Relaxed crystal structures

PdBi4 (Im-3m), relaxed in r2SCAN+rVV10:
{"group": "Im-3m", "cell": {"a": 6.701}, "sites": [["Pd", "2a", 0, 0, 0], ["Bi", "8c", 0.25, 0.25, 0.25]]}

Pd2Bi3 (I4/mmm), relaxed in r2SCAN+rVV10:
{"group": "I4/mmm", "cell": {"a": 3.381, "c": 20.35}, "sites": [["Bi", "2a", 0, 0, 0], ["Pd", "4e", 0, 0, 0.4046], ["Bi", "4e", 0, 0, 0.1753]]}

PdBi4 (P4/mmm), relaxed in r2SCAN+rVV10:
{"group": "P4/mmm", "cell": {"a": 3.302, "c": 13.006}, "sites": [["Pd", "1a", 0, 0, 0], ["Bi", "2h", 0.5, 0.5, 0.1388], ["Bi", "2g", 0, 0, 0.3827]]}

PdBi2 (P4/mmm), relaxed in r2SCAN+rVV10:
{"group": "P4/mmm", "cell": {"a": 3.341, "c": 7.045}, "sites": [["Pd", "1a", 0, 0, 0], ["Bi", "2h", 0.5, 0.5, 0.252]]}

PdBi3 (Pnma), relaxed in r2SCAN+rVV10:
{"group": "Pnma", "cell": {"a": 8.864, "b": 4.401, "c": 11.251}, "sites": [["Pd", "4c", 0.1086, 0.25, 0.5194], ["Bi", "4c", 0.3142, 0.25, 0.8718], ["Bi", "4c", 0.4139, 0.25, 0.5806], ["Bi", "4c", 0.412, 0.25, 0.1839]]}

PdBi3 (Im-3), relaxed in r2SCAN+rVV10:
{"group": "Im-3", "cell": {"a": 9.83}, "sites": [["Pd", "8c", 0.25, 0.25, 0.25], ["Bi", "24g", 0, 0.1574, 0.3397]]}

PdBi (Cmcm), relaxed in r2SCAN+rVV10:
{"group": "Cmcm", "cell": {"a": 3.617, "b": 10.588, "c": 4.413}, "sites": [["Pd", "4c", 0, 0.4152, 0.25], ["Bi", "4c", 0, 0.1407, 0.25]]}

Pd3Bi2 (P-6m2), relaxed in LDA:
{"group": "P-6m2", "cell": {"a": 4.523, "c": 5.598}, "sites": [["Pd", "2g", 0, 0, 0.2524], ["Pd", "1e", "2/3", "1/3", 0], ["Bi", "1c", "1/3", "2/3", 0], ["Bi", "1f", "2/3", "1/3", 0.5]]}
